Relaxed structures from a DFT study of La in place of Hf at the 180° domain wall on (010) in polar orthorhombic (Pca21) HfO2

They can include metastable forms and reference structures, such as a clean host or a free molecule. Learned potentials proposed many of the starting structures, and made any amorphous part.

The defect with the wall at one place (Hf55LaO112, charge -1), relaxed in r2SCAN+rVV10:
168
Lattice="5.0433 5.2312 0 -5.0433 5.2312 0 0.0001 0.0002 35.0619" pbc="T T T"
O -1.295 1.37 0.265
O -3.817 6.472 0.266
O 1.226 6.472 0.265
O -1.295 6.602 0.265
Hf 0.011 2.794 1.166
Hf -2.51 5.049 1.166
Hf 2.533 5.049 1.166
Hf 0.011 8.025 1.166
O -3.152 3.277 2.132
O 1.892 3.277 2.132
O -0.63 4.565 2.132
O -0.63 9.796 2.132
O -0.612 1.949 2.907
O -3.134 5.893 2.908
O 1.909 5.893 2.907
O -0.612 7.18 2.907
Hf 0.041 0.174 3.85
Hf 0.041 5.405 3.85
Hf -2.481 7.668 3.85
Hf 2.563 7.668 3.85
O -1.222 3.852 4.796
O -3.744 3.99 4.796
O 1.299 3.99 4.796
O -1.222 9.084 4.796
O 1.302 1.375 5.229
O -1.22 6.468 5.229
O 3.824 6.468 5.229
O 1.302 6.606 5.229
Hf 0.044 2.79 6.165
Hf -2.477 5.053 6.165
Hf 2.566 5.052 6.165
Hf 0.044 8.021 6.165
O -3.126 3.278 7.117
O 1.917 3.278 7.117
O -0.605 4.565 7.117
O -0.605 9.796 7.117
O -0.613 1.951 7.893
O -3.134 5.892 7.893
O 1.909 5.892 7.893
O -0.613 7.182 7.893
Hf 0.031 0.178 8.849
Hf 0.031 5.409 8.849
Hf -2.491 7.665 8.849
Hf 2.553 7.665 8.849
O 1.251 3.859 9.76
O -1.271 3.984 9.76
O 3.772 3.984 9.759
O 1.251 9.09 9.76
O 1.282 1.366 10.219
O -1.239 6.477 10.219
O 3.804 6.477 10.219
O 1.282 6.597 10.219
Hf -0.017 2.794 11.147
Hf -2.538 5.049 11.147
Hf 2.505 5.048 11.147
Hf -0.016 8.025 11.147
O -1.893 3.275 12.087
O 3.15 3.275 12.085
O 0.629 4.567 12.088
O 0.628 9.799 12.086
O 0.626 1.946 12.861
O -1.894 5.898 12.86
O 3.151 5.897 12.86
O 0.628 7.176 12.86
Hf -0.023 0.172 13.83
Hf -0.024 5.404 13.832
Hf -2.545 7.671 13.831
Hf 2.499 7.668 13.831
O 1.235 3.848 14.76
O -1.287 3.994 14.756
O 3.755 3.994 14.751
O 1.236 9.078 14.751
O -1.273 1.377 15.184
O -3.794 6.465 15.178
O 1.25 6.459 15.178
O -1.273 6.61 15.18
Hf -0.017 2.784 16.149
Hf -0.017 8.021 16.148
Hf -2.545 5.055 16.15
Hf 2.508 5.054 16.153
O -1.866 3.288 17.088
O 0.663 4.543 17.105
O -1.866 8.516 17.09
O 0.637 9.797 17.074
O 0.663 1.929 17.837
O -1.842 5.914 17.832
O 3.196 5.894 17.849
O 0.686 7.144 17.815
Hf 0.002 5.414 18.824
Hf -2.528 7.675 18.832
Hf 2.542 7.663 18.826
Hf 0.013 0.156 18.851
O 1.283 9.075 19.634
O -1.25 3.984 19.741
O 1.264 3.864 19.768
O 3.779 3.974 19.771
O -1.252 1.359 20.218
O -3.757 6.483 20.157
O 1.263 6.496 20.18
O -1.255 6.617 20.173
Hf -2.476 5.053 21.136
Hf 0.01 8.026 21.135
Hf -0.008 2.812 21.159
Hf 2.478 5.059 21.161
O -4.291 4.545 21.854
O 0.579 4.646 22.058
O -1.842 3.305 22.15
O 3.272 3.405 22.211
O 0.763 2.089 22.814
O -1.912 5.925 22.888
O 2.882 5.976 22.875
O 0.543 7.292 22.955
La -0.043 0.071 23.787
Hf -0.029 5.415 23.862
Hf -2.537 7.683 23.908
Hf 2.466 7.691 23.906
O 1.195 3.887 24.815
O -1.295 4.016 24.844
O 3.652 3.883 25.003
O 1.287 8.968 25.03
O -1.379 1.442 25.336
O 1.191 6.432 25.266
O -1.279 6.563 25.27
O 1.294 1.351 25.381
Hf -0.037 2.793 26.211
Hf -2.558 5.062 26.242
Hf 2.454 5.065 26.243
Hf -0.066 7.973 26.269
O 0.642 4.546 27.228
O 0.627 9.787 27.241
O -1.85 3.337 27.27
O 3.165 3.313 27.307
O 0.601 1.951 27.992
O -1.881 5.923 27.971
O 3.136 5.914 27.979
O 0.648 7.154 27.981
Hf -0.065 0.175 28.913
Hf -0.054 5.397 28.925
Hf -2.592 7.67 28.936
Hf 2.481 7.681 28.92
O 1.21 3.852 29.905
O -1.306 4.005 29.913
O 3.735 4.005 29.919
O 1.215 9.076 29.898
O -1.33 1.39 30.327
O -3.855 6.456 30.332
O 1.193 6.461 30.326
O -1.325 6.612 30.323
Hf -2.583 5.056 31.248
Hf 2.463 5.061 31.248
Hf -0.057 8.02 31.243
Hf -0.059 2.787 31.25
O -1.923 3.285 32.228
O 3.118 3.283 32.227
O 0.6 4.557 32.228
O 0.602 9.786 32.229
O 0.6 1.952 33
O -1.922 5.89 32.999
O 3.125 5.891 32.999
O 0.601 7.183 32.997
Hf -0.042 0.178 33.931
Hf -0.043 5.411 33.93
Hf -2.564 7.665 33.93
Hf 2.478 7.664 33.931
O -1.264 3.863 34.868
O -3.785 3.98 34.869
O 1.258 3.98 34.868
O -1.263 9.094 34.868

The defect with the wall at one place (Hf55LaO112, charge -1), relaxed in r2SCAN+rVV10:
168
Lattice="5.0433 5.2312 0 -5.0433 5.2312 0 0.0001 0.0002 35.0619" pbc="T T T"
O -1.222 1.364 0.21
O -3.743 6.476 0.21
O 1.3 6.476 0.21
O -1.222 6.595 0.21
Hf 0.077 2.793 1.139
Hf -2.445 5.047 1.138
Hf 2.599 5.047 1.138
Hf 0.077 8.023 1.138
O -3.089 3.273 2.076
O 1.954 3.274 2.078
O -0.569 4.565 2.079
O -0.567 9.797 2.077
O -0.566 1.945 2.852
O -3.091 5.896 2.851
O 1.955 5.896 2.851
O -0.568 7.175 2.851
Hf 0.084 0.17 3.821
Hf 0.085 5.402 3.823
Hf -2.438 7.666 3.822
Hf 2.606 7.669 3.821
O -3.694 3.993 4.742
O 1.348 3.993 4.747
O -1.175 9.076 4.741
O -1.174 3.846 4.751
O -1.188 1.232 5.17
O -1.189 6.457 5.169
O -3.709 6.607 5.175
O 1.334 6.609 5.171
Hf 0.078 2.783 6.14
Hf -2.447 5.053 6.144
Hf 2.606 5.054 6.142
Hf 0.078 8.02 6.139
O -3.116 3.283 7.082
O 1.927 3.287 7.08
O -0.602 4.542 7.096
O -0.576 9.796 7.064
O -0.602 1.927 7.828
O -3.134 5.893 7.84
O 1.903 5.912 7.823
O -0.625 7.143 7.806
Hf 0.048 0.155 8.841
Hf 0.059 5.413 8.815
Hf -2.481 7.661 8.818
Hf 2.589 7.674 8.824
O -1.221 9.074 9.626
O 1.312 3.983 9.732
O -1.203 3.863 9.759
O -3.717 3.973 9.763
O 3.818 6.481 10.148
O -1.201 6.495 10.17
O -3.731 6.588 10.21
O 1.316 6.616 10.164
Hf 2.537 5.052 11.126
Hf 0.052 8.025 11.127
Hf 0.069 2.81 11.15
Hf -2.417 5.059 11.152
O 4.349 4.542 11.848
O -0.518 4.644 12.049
O 1.901 3.304 12.141
O -3.213 3.404 12.203
O -0.703 2.088 12.805
O 1.971 5.925 12.878
O -2.819 5.976 12.866
O -0.482 7.291 12.946
La -4.936 5.301 13.776
Hf 0.091 5.415 13.853
Hf -2.404 7.691 13.897
Hf 2.599 7.682 13.899
O -1.133 3.885 14.806
O 1.356 4.016 14.835
O -3.591 3.883 14.995
O -1.226 8.967 15.021
O -1.129 6.431 15.256
O 1.341 6.562 15.261
O -3.602 6.673 15.327
O -1.231 1.349 15.371
Hf 0.099 2.792 16.202
Hf -2.393 5.064 16.235
Hf 2.619 5.061 16.233
Hf 0.128 7.973 16.261
O -0.582 4.545 17.219
O -0.567 9.786 17.234
O -3.105 3.313 17.3
O 1.91 3.337 17.262
O -0.54 1.95 17.983
O -3.076 5.914 17.97
O 1.941 5.923 17.962
O -0.587 7.153 17.972
Hf 0.126 0.174 18.904
Hf 0.115 5.396 18.916
Hf -2.42 7.68 18.911
Hf 2.653 7.669 18.928
O -1.148 3.852 19.896
O -3.674 4.005 19.91
O 1.367 4.004 19.905
O -1.154 9.076 19.889
O -1.127 1.224 20.323
O -1.132 6.46 20.317
O -3.651 6.621 20.318
O 1.386 6.611 20.314
Hf 0.121 2.786 21.241
Hf -2.402 5.061 21.239
Hf 2.644 5.055 21.239
Hf 0.118 8.019 21.234
O -3.057 3.283 22.218
O 1.983 3.284 22.219
O -0.539 4.556 22.22
O -0.541 9.785 22.22
O -0.538 1.951 22.991
O -3.063 5.89 22.99
O 1.983 5.889 22.99
O -0.54 7.183 22.988
Hf 0.103 0.178 23.922
Hf 0.104 5.41 23.921
Hf -2.417 7.663 23.922
Hf 2.625 7.664 23.921
O -3.719 3.862 24.859
O 1.325 3.862 24.859
O -1.197 3.979 24.859
O -1.197 9.21 24.86
O -1.165 1.24 25.318
O -1.165 6.471 25.318
O -3.687 6.601 25.318
O 1.356 6.601 25.318
Hf 0.05 2.793 26.219
Hf -2.472 5.048 26.219
Hf 2.571 5.048 26.219
Hf 0.05 8.024 26.219
O -1.831 3.276 27.185
O -4.352 4.564 27.185
O 0.691 4.564 27.185
O -1.831 8.508 27.185
O 0.673 1.948 27.96
O -1.848 5.892 27.96
O 3.195 5.892 27.96
O 0.673 7.179 27.96
Hf 0.02 0.173 28.903
Hf 0.02 5.404 28.903
Hf -2.502 7.667 28.903
Hf 2.542 7.667 28.903
O 1.283 3.851 29.849
O -1.238 3.989 29.849
O 3.805 3.989 29.849
O 1.283 9.082 29.849
O -1.241 1.374 30.282
O -3.763 6.467 30.282
O 1.281 6.467 30.282
O -1.241 6.605 30.282
Hf 0.016 2.789 31.218
Hf -2.505 5.051 31.218
Hf 2.538 5.051 31.218
Hf 0.017 8.02 31.218
O -1.856 3.277 32.17
O -4.378 4.564 32.17
O 0.666 4.564 32.17
O -1.856 8.508 32.17
O 0.673 1.95 32.946
O -1.848 5.891 32.946
O 3.195 5.891 32.946
O 0.673 7.181 32.946
Hf 0.03 0.177 33.902
Hf 0.03 5.408 33.902
Hf -2.492 7.663 33.902
Hf 2.551 7.663 33.902
O -1.19 3.858 34.813
O -3.712 3.983 34.812
O 1.331 3.983 34.813
O -1.19 9.088 34.813

The defect with the wall at one place (Hf55LaO112, charge -1), relaxed in r2SCAN+rVV10:
168
Lattice="5.0433 5.2312 0 -5.0433 5.2312 0 0.0001 0.0002 35.0619" pbc="T T T"
O -1.279 1.367 0.24
O -3.801 6.472 0.24
O 1.242 6.472 0.24
O -1.279 6.598 0.24
Hf 0.025 2.793 1.154
Hf -2.496 5.046 1.154
Hf 2.547 5.046 1.154
Hf 0.026 8.024 1.154
O -3.136 3.273 2.106
O 1.907 3.273 2.106
O -0.614 4.565 2.106
O -0.614 9.797 2.106
O -0.603 1.945 2.881
O -3.124 5.894 2.881
O 1.919 5.894 2.881
O -0.603 7.176 2.881
Hf 0.051 0.172 3.837
Hf 0.051 5.403 3.837
Hf -2.47 7.667 3.837
Hf 2.573 7.667 3.837
O -1.207 3.849 4.77
O -3.729 3.989 4.77
O 1.314 3.989 4.77
O -1.207 9.081 4.77
O 1.309 1.372 5.203
O -1.212 6.467 5.203
O 3.831 6.467 5.204
O 1.309 6.603 5.203
Hf 0.056 2.789 6.153
Hf -2.465 5.05 6.153
Hf 2.578 5.05 6.152
Hf 0.057 8.02 6.152
O -3.113 3.273 7.09
O 1.929 3.274 7.092
O -0.592 4.565 7.091
O -0.591 9.797 7.09
O -0.605 1.946 7.869
O -3.128 5.892 7.867
O 1.916 5.892 7.866
O -0.606 7.178 7.867
Hf 0.039 0.176 8.836
Hf 0.039 5.407 8.837
Hf -2.482 7.664 8.836
Hf 2.561 7.662 8.836
O 1.258 3.857 9.738
O -1.264 3.984 9.734
O 3.778 3.984 9.73
O 1.259 9.086 9.729
O 1.289 1.364 10.192
O -1.234 6.476 10.193
O 3.81 6.477 10.197
O 1.289 6.591 10.192
Hf -0.007 2.791 11.133
Hf -2.534 5.047 11.135
Hf 2.518 5.045 11.138
Hf -0.007 8.027 11.133
O 0.617 9.813 12.04
O -1.888 3.268 12.053
O 0.641 4.56 12.069
O -1.888 8.496 12.054
O 0.631 1.944 12.843
O -1.873 5.896 12.838
O 0.653 7.159 12.821
O 3.164 5.877 12.854
Hf 0.007 0.159 13.836
Hf -0.004 5.416 13.81
Hf -2.534 7.671 13.817
Hf 2.536 7.659 13.812
O 1.282 9.081 14.611
O 1.261 3.869 14.746
O -1.253 3.977 14.721
O 3.776 3.967 14.75
O -3.759 6.487 15.146
O -1.254 1.354 15.206
O 1.261 6.499 15.168
O -1.258 6.612 15.161
Hf -0.009 2.811 16.141
Hf -2.478 5.051 16.117
Hf 2.477 5.058 16.142
Hf 0.007 8.025 16.117
O -4.295 4.545 16.834
O 0.576 4.645 17.038
O -1.845 3.304 17.131
O 3.269 3.403 17.192
O 0.758 2.089 17.798
O -1.915 5.922 17.87
O 2.878 5.973 17.858
O 0.539 7.293 17.939
La -0.044 0.069 18.768
Hf -0.031 5.414 18.844
Hf -2.539 7.681 18.89
Hf 2.464 7.689 18.888
O 1.193 3.885 19.797
O -1.296 4.015 19.826
O 3.651 3.882 19.985
O 1.286 8.966 20.013
O 1.19 6.43 20.247
O -1.38 1.44 20.318
O -1.28 6.561 20.251
O 1.293 1.349 20.363
Hf -0.038 2.791 21.193
Hf -2.558 5.06 21.224
Hf 2.454 5.064 21.226
Hf -0.066 7.971 21.251
O 0.645 4.543 22.212
O 0.631 9.783 22.226
O -1.846 3.337 22.254
O 3.169 3.313 22.292
O 0.602 1.948 22.973
O -1.879 5.923 22.951
O 3.138 5.914 22.959
O 0.65 7.151 22.961
Hf -0.066 0.172 23.895
Hf -0.055 5.395 23.907
Hf -2.593 7.669 23.918
Hf 2.48 7.68 23.901
O 1.209 3.846 24.893
O -1.306 4.008 24.902
O 3.735 4.008 24.908
O 1.215 9.07 24.887
O -1.331 1.396 25.305
O -3.855 6.447 25.31
O 1.193 6.452 25.304
O -1.326 6.617 25.302
Hf -0.056 2.782 26.236
Hf -2.579 5.058 26.234
Hf 2.467 5.063 26.234
Hf -0.054 8.015 26.228
O -1.892 3.3 27.234
O 3.149 3.299 27.233
O 0.63 4.538 27.235
O 0.631 9.767 27.235
O 0.62 1.932 27.964
O -1.901 5.907 27.963
O 3.145 5.908 27.963
O 0.621 7.163 27.961
Hf -0.054 0.169 28.916
Hf -0.055 5.402 28.915
Hf -2.576 7.67 28.915
Hf 2.466 7.67 28.916
O 1.213 3.844 29.883
O -1.309 3.995 29.883
O 3.735 3.995 29.883
O 1.213 9.075 29.884
O -1.32 1.379 30.305
O -3.842 6.459 30.305
O 1.202 6.459 30.304
O -1.32 6.611 30.305
Hf -0.054 2.786 31.236
Hf -2.575 5.054 31.236
Hf 2.467 5.053 31.236
Hf -0.054 8.017 31.236
O -1.918 3.281 32.202
O 3.125 3.281 32.202
O 0.604 4.558 32.202
O 0.604 9.789 32.203
O 0.612 1.95 32.974
O -1.909 5.89 32.974
O 3.134 5.889 32.974
O 0.613 7.181 32.974
Hf -0.03 0.177 33.919
Hf -0.03 5.408 33.919
Hf -2.551 7.662 33.919
Hf 2.492 7.662 33.919
O -1.248 3.859 34.842
O -3.77 3.981 34.842
O 1.274 3.981 34.842
O -1.248 9.09 34.842

The defect with the wall at one place (Hf55LaO112, charge -1), relaxed in r2SCAN+rVV10:
168
Lattice="5.0433 5.2312 0 -5.0433 5.2312 0 0.0001 0.0002 35.0619" pbc="T T T"
O -1.275 1.367 0.24
O -3.797 6.473 0.24
O 1.247 6.473 0.24
O -1.275 6.598 0.24
Hf 0.03 2.792 1.155
Hf -2.492 5.046 1.154
Hf 2.552 5.046 1.154
Hf 0.03 8.024 1.154
O -3.133 3.274 2.108
O 1.91 3.274 2.108
O -0.611 4.564 2.108
O -0.611 9.795 2.108
O -0.598 1.944 2.88
O -3.119 5.894 2.881
O 1.924 5.894 2.881
O -0.597 7.175 2.881
Hf 0.06 0.17 3.838
Hf 0.06 5.401 3.838
Hf -2.462 7.668 3.838
Hf 2.581 7.668 3.838
O -1.198 3.844 4.776
O -3.72 3.993 4.777
O 1.323 3.993 4.777
O -1.198 9.075 4.777
O 1.317 1.378 5.2
O -1.204 6.46 5.2
O 3.839 6.46 5.2
O 1.317 6.609 5.2
Hf 0.062 2.785 6.157
Hf -2.459 5.052 6.157
Hf 2.583 5.052 6.157
Hf 0.063 8.016 6.158
O -3.13 3.288 7.115
O 1.912 3.289 7.116
O -0.608 4.55 7.113
O -0.611 9.779 7.116
O -3.137 5.913 7.849
O -0.616 1.927 7.85
O 1.909 5.911 7.851
O -0.614 7.158 7.852
Hf 0.064 0.169 8.838
Hf 0.065 5.396 8.841
Hf -2.457 7.67 8.841
Hf 2.585 7.67 8.841
O -1.184 3.841 9.761
O -3.713 3.997 9.757
O 1.335 3.994 9.768
O -1.188 9.073 9.772
O 1.321 1.376 10.188
O -1.199 6.462 10.19
O 3.844 6.461 10.193
O 1.321 6.599 10.189
Hf 0.068 2.784 11.162
Hf -2.449 5.048 11.156
Hf 2.598 5.046 11.16
Hf 0.079 8.021 11.159
O -3.067 3.245 12.043
O 1.932 3.276 12.087
O -0.578 4.561 12.089
O -0.577 9.79 12.103
O -0.586 1.932 12.871
O -3.117 5.893 12.851
O 1.917 5.884 12.867
O -0.601 7.168 12.854
Hf 0.041 5.412 13.838
Hf 2.58 7.65 13.821
Hf -2.48 7.668 13.832
Hf 0.059 0.161 13.875
O 1.286 9.059 14.604
O 1.267 3.872 14.748
O -1.251 3.977 14.726
O 3.777 3.962 14.748
O 1.303 1.391 15.17
O -1.233 6.491 15.188
O 3.81 6.471 15.236
O 1.289 6.606 15.196
Hf -0.012 2.813 16.142
Hf -2.485 5.037 16.128
Hf 2.469 5.053 16.149
Hf -0.002 8.028 16.113
O -4.355 4.593 16.776
O 0.539 4.662 17.023
O -1.889 3.287 17.118
O 3.231 3.384 17.178
O 0.713 2.114 17.83
O -1.956 5.906 17.891
O 2.839 5.949 17.888
O 0.511 7.32 17.952
La -0.047 0.066 18.764
Hf -0.039 5.421 18.846
Hf -2.555 7.682 18.893
Hf 2.458 7.682 18.897
O 1.19 3.895 19.8
O -1.297 4.011 19.822
O 3.648 3.879 19.981
O 1.285 8.971 20.013
O -1.38 1.435 20.321
O 1.185 6.437 20.252
O -1.284 6.56 20.253
O 1.288 1.35 20.367
Hf -0.04 2.792 21.193
Hf -2.559 5.062 21.224
Hf 2.453 5.065 21.224
Hf -0.069 7.974 21.252
O 0.643 4.545 22.212
O 0.627 9.786 22.226
O -1.849 3.338 22.252
O 3.166 3.316 22.291
O 0.599 1.951 22.974
O -1.882 5.924 22.952
O 3.135 5.915 22.961
O 0.646 7.154 22.962
Hf -0.067 0.174 23.895
Hf -0.056 5.397 23.907
Hf -2.594 7.671 23.918
Hf 2.479 7.681 23.902
O 1.209 3.848 24.894
O -1.307 4.009 24.901
O 3.734 4.009 24.908
O 1.214 9.072 24.887
O -1.331 1.397 25.306
O -3.855 6.449 25.31
O 1.193 6.454 25.304
O -1.326 6.619 25.302
Hf -0.056 2.783 26.236
Hf -2.579 5.06 26.234
Hf 2.467 5.065 26.235
Hf -0.053 8.016 26.229
O -1.892 3.302 27.235
O 3.15 3.3 27.234
O 0.631 4.539 27.235
O 0.632 9.768 27.235
O 0.622 1.933 27.964
O -1.9 5.908 27.963
O 3.147 5.909 27.963
O 0.623 7.164 27.961
Hf -0.053 0.17 28.916
Hf -0.054 5.403 28.915
Hf -2.575 7.671 28.915
Hf 2.467 7.671 28.916
O 1.215 3.845 29.883
O -1.307 3.996 29.883
O 3.737 3.996 29.883
O 1.215 9.076 29.884
O -1.318 1.38 30.305
O -3.84 6.46 30.305
O 1.204 6.46 30.305
O -1.318 6.612 30.305
Hf -0.052 2.786 31.236
Hf -2.573 5.054 31.236
Hf 2.47 5.054 31.236
Hf -0.052 8.018 31.237
O -1.915 3.282 32.203
O 3.128 3.282 32.203
O 0.606 4.559 32.203
O 0.606 9.79 32.203
O 0.616 1.95 32.974
O -1.905 5.89 32.974
O 3.138 5.89 32.974
O 0.616 7.181 32.974
Hf -0.026 0.178 33.92
Hf -0.026 5.409 33.92
Hf -2.547 7.662 33.92
Hf 2.496 7.662 33.92
O -1.244 3.859 34.843
O -3.765 3.981 34.843
O 1.278 3.981 34.843
O -1.244 9.09 34.843

The defect with the wall at one place (Hf55LaO112, charge -1), relaxed in r2SCAN+rVV10:
168
Lattice="5.0433 5.2312 0 -5.0433 5.2312 0 0.0001 0.0002 35.0619" pbc="T T T"
O -1.224 1.367 0.236
O -3.746 6.474 0.236
O 1.297 6.474 0.236
O -1.224 6.598 0.236
Hf 0.078 2.793 1.15
Hf -2.444 5.048 1.15
Hf 2.6 5.048 1.15
Hf 0.078 8.024 1.15
O -3.088 3.276 2.104
O 1.955 3.276 2.104
O -0.566 4.565 2.104
O -0.566 9.796 2.104
O -0.557 1.946 2.877
O -3.078 5.895 2.877
O 1.965 5.895 2.877
O -0.557 7.178 2.877
Hf 0.097 0.172 3.833
Hf 0.097 5.403 3.833
Hf -2.425 7.669 3.833
Hf 2.618 7.669 3.833
O -1.164 3.847 4.772
O -3.686 3.995 4.772
O 1.357 3.995 4.773
O -1.165 9.078 4.772
O -1.17 1.229 5.196
O -1.17 6.46 5.195
O -3.692 6.612 5.196
O 1.351 6.612 5.195
Hf 0.092 2.786 6.153
Hf -2.429 5.055 6.152
Hf 2.614 5.055 6.153
Hf 0.092 8.016 6.152
O -3.106 3.293 7.111
O 1.937 3.293 7.113
O -0.586 4.547 7.113
O -0.584 9.78 7.111
O -0.591 1.929 7.846
O -3.116 5.913 7.844
O 1.93 5.913 7.844
O -0.593 7.159 7.844
Hf 0.085 0.167 8.834
Hf 0.086 5.399 8.836
Hf -2.437 7.67 8.835
Hf 2.607 7.673 8.835
O -1.169 3.84 9.771
O -3.689 4 9.762
O 1.353 4 9.767
O -1.17 9.07 9.761
O -1.183 1.229 10.18
O -1.184 6.454 10.179
O -3.704 6.611 10.186
O 1.339 6.613 10.181
Hf 0.084 2.783 11.156
Hf -2.441 5.054 11.16
Hf 2.612 5.054 11.157
Hf 0.084 8.02 11.155
O -3.111 3.284 12.098
O 1.935 3.286 12.095
O -0.596 4.542 12.112
O -0.57 9.796 12.082
O -0.596 1.926 12.843
O 1.908 5.914 12.838
O -0.62 7.142 12.82
O -3.129 5.894 12.855
Hf 0.066 5.414 13.83
Hf -2.474 7.661 13.833
Hf 2.596 7.674 13.838
Hf 0.056 0.155 13.858
O -1.214 9.075 14.639
O 1.318 3.979 14.738
O -1.196 3.865 14.771
O -3.709 3.97 14.777
O -1.191 6.5 15.188
O 3.827 6.487 15.165
O -3.72 6.581 15.228
O 1.326 6.615 15.181
Hf 2.548 5.045 16.135
Hf 0.062 8.029 16.143
Hf 0.082 2.809 16.162
Hf -2.399 5.056 16.163
O 4.372 4.556 16.854
O -0.488 4.649 17.045
O 1.937 3.286 17.124
O -3.193 3.406 17.217
O -0.672 2.099 17.835
O 1.974 5.906 17.89
O -2.765 5.972 17.894
O -0.457 7.311 17.978
La -4.885 5.297 18.78
Hf 0.065 5.423 18.866
Hf 2.597 7.635 18.905
Hf -2.402 7.71 18.91
O 1.294 3.893 19.793
O -1.195 3.999 19.819
O 1.422 8.95 20.025
O -1.26 9.116 19.97
O -1.153 6.468 20.29
O 1.316 6.509 20.27
O -1.234 1.334 20.363
O -3.601 6.672 20.358
Hf 0.059 2.795 21.189
Hf -2.448 5.047 21.232
Hf 2.566 5.059 21.227
Hf 0.047 7.971 21.251
O -1.763 3.324 22.248
O -4.336 4.57 22.207
O 0.724 4.556 22.2
O -1.792 8.535 22.273
O 0.683 1.953 22.974
O -1.806 5.91 22.972
O 3.204 5.9 22.983
O 0.722 7.165 22.979
Hf 0.022 0.175 23.893
Hf 0.035 5.396 23.907
Hf -2.504 7.669 23.914
Hf 2.568 7.677 23.908
O 1.297 3.85 24.888
O -1.218 4.004 24.899
O 3.823 4.003 24.902
O 1.302 9.077 24.881
O -1.241 1.392 25.31
O -3.767 6.453 25.309
O 1.282 6.457 25.309
O -1.238 6.615 25.306
Hf 0.03 2.785 26.233
Hf -2.494 5.06 26.23
Hf 2.553 5.061 26.231
Hf 0.031 8.017 26.225
O -1.814 3.3 27.23
O -4.333 4.54 27.23
O 0.71 4.541 27.231
O -1.815 8.53 27.23
O 0.695 1.933 27.963
O -1.827 5.908 27.962
O 3.219 5.909 27.962
O 0.695 7.166 27.961
Hf 0.019 0.17 28.912
Hf 0.018 5.403 28.911
Hf -2.503 7.672 28.912
Hf 2.539 7.671 28.912
O 1.284 3.845 29.879
O -1.238 3.997 29.879
O 3.806 3.997 29.879
O 1.284 9.077 29.88
O -1.249 1.38 30.302
O -3.771 6.461 30.302
O 1.272 6.462 30.302
O -1.249 6.612 30.302
Hf 0.014 2.788 31.231
Hf -2.507 5.054 31.232
Hf 2.535 5.054 31.232
Hf 0.014 8.019 31.232
O -1.854 3.281 32.198
O -4.375 4.561 32.199
O 0.668 4.561 32.198
O -1.854 8.513 32.198
O 0.672 1.951 32.971
O -1.849 5.891 32.971
O 3.194 5.891 32.971
O 0.673 7.182 32.971
Hf 0.028 0.178 33.915
Hf 0.028 5.409 33.915
Hf -2.493 7.664 33.915
Hf 2.55 7.664 33.915
O -1.193 3.86 34.839
O -3.714 3.981 34.839
O 1.329 3.981 34.839
O -1.193 9.092 34.839
